Relaxed crystal structures

CuNbO3F (P-1), relaxed in r2SCAN+U:
{"group": "P-1", "cell": {"a": 3.77, "b": 6.603, "c": 6.606, "alpha": 67.13, "beta": 87.12, "gamma": 81.74}, "sites": [["Cu", "2i", 0.2124, 0.3536, 0.1918], ["Nb", "2i", 0.2347, 0.1635, 0.7798], ["O", "2i", 0.1782, 0.3953, 0.8871], ["O", "2i", 0.2202, 0.3055, 0.4908], ["O", "2i", 0.2519, 0.9198, 0.1457], ["F", "2i", 0.3282, 0.8477, 0.7599]]}

CuNbO3F (P-1), relaxed in r2SCAN+U:
{"group": "P-1", "cell": {"a": 4.704, "b": 5.828, "c": 5.092, "alpha": 94.47, "beta": 91.77, "gamma": 85.9}, "sites": [["Cu", "2i", 0.4984, 0.6615, 0.2365], ["Nb", "2i", -0.0584, 0.152, 0.2486], ["F", "2i", 0.2531, 0.3489, 0.431], ["O", "2i", 0.2249, 0.8746, 0.4206], ["O", "2i", 0.7249, 0.3905, 0.0988], ["O", "2i", 0.7791, 0.9033, 0.0545]]}

SrCu3Mn4O12 (Im-3), relaxed in r2SCAN+U:
{"group": "Im-3", "cell": {"a": 7.25}, "sites": [["Sr", "2a", 0, 0, 0], ["Cu", "6b", 0, 0.5, 0.5], ["Mn", "8c", 0.25, 0.25, 0.25], ["O", "24g", 0, 0.1855, 0.3044]]}
